Relaxed point defects in Ca2Pd9As3 (C2/c)

Each is one defect in a periodic cell, named by the atoms that it adds and removes. Nearby atoms may have rearranged, and its site needn't be the most stable one. Unless it was free, the lattice is the bulk crystal's, which may come from another functional.

One interstitial Br atom (As18BrCa12Pd54), relaxed in r2SCAN with the lattice free:
85
Lattice="-4.4257 0.036 9.1315 6.7577 11.5636 0.0447 -18.2488 -23.1586 -18.3851" pbc="T T T"
Br -15.205 -16.39 -15.386
Pd -17.131 -19.971 -14.277
Pd -12.603 -12.335 -14.333
Pd -13.326 -15.282 -14.117
As -19.309 -21.426 -13.821
Pd -10.325 -10.984 -13.249
Pd -8.107 -7.157 -13.029
Pd -11.764 -14.406 -12.324
Pd -16.195 -16.774 -11.467
Pd -14.706 -14.321 -11.533
Pd -6.576 -5.249 -11.473
Ca -10.366 -8.5 -11.364
Ca -12.424 -11.962 -11.343
Pd -14.82 -11.104 -9.968
Pd -19.291 -18.686 -9.864
Pd -8.032 -7.2 -9.907
Pd -5.719 -3.225 -9.689
Pd -17.049 -14.667 -9.647
Pd -10.332 -10.901 -9.352
As -17.148 -17.482 -9.348
As -14.754 -13.491 -9.182
As -12.569 -9.668 -9.194
As -5.818 -5.858 -9.128
Pd -14.782 -16.112 -8.979
Pd -12.646 -12.293 -8.501
Pd -10.258 -8.227 -8.402
Ca -19.512 -18.987 -7.029
Pd -16.719 -16.894 -7.039
Pd -15.779 -14.174 -7.01
Ca -14.775 -10.9 -6.98
Pd -11.739 -10.228 -6.863
Pd -8.808 -10.2 -6.944
Ca -7.802 -7.169 -6.902
Pd -3.559 -1.103 -6.923
Ca -5.934 -3.303 -6.817
Pd -10.321 -8.216 -5.442
Pd -12.465 -12.324 -4.984
Pd -8.072 -4.507 -5.04
As -14.682 -13.45 -4.864
As -3.374 -2.053 -4.653
As -12.563 -9.545 -4.602
As -5.833 -5.742 -4.587
As -1.204 1.848 -4.559
As -10.107 -5.997 -4.478
Pd -3.462 0.718 -4.395
Pd -7.975 -7.153 -4.034
Pd -5.756 -3.382 -3.869
Pd -4.301 -1.412 -2.472
Pd -12.494 -10.58 -2.355
Ca -10.189 -8.463 -2.425
Ca 3.365 7.023 -2.383
Pd -7.168 -1.455 -2.316
Ca -1.291 -0.743 -2.303
Pd 1.07 4.807 -2.254
Pd -0.415 2.386 -2.209
Ca -7.942 -4.871 -2.105
Pd -5.717 -3.391 -0.781
Pd -3.359 0.59 -0.601
As -3.475 -2.027 -0.25
As -12.405 -9.579 -0.082
As -7.974 -2.028 -0.091
Pd -1.178 4.533 -0.089
As -1.247 1.85 0.046
As 1.137 5.777 0.045
Pd -5.676 -0.703 0.155
Pd 1.08 3.071 0.236
Pd 3.387 7.033 0.381
Pd -10.23 -8.414 0.463
Pd -1.071 -0.533 0.669
Pd -7.944 -4.38 0.801
Ca -5.708 -3.031 2.092
Pd 4.049 9.425 2.124
Pd -9.36 -6.325 2.321
Ca -3.443 0.729 2.336
Pd -1.143 2.807 2.343
Pd 0.281 5.26 2.368
Pd -7.9 -4.384 3.797
Pd -5.622 -0.693 3.932
Pd -3.408 3.114 4.277
As 3.305 9.812 4.599
Pd -1.221 4.518 4.94
As 0.921 5.627 4.873
Pd 1.187 8.304 5.116
Pd -3.369 0.543 5.334
Pd -1.906 2.447 6.798
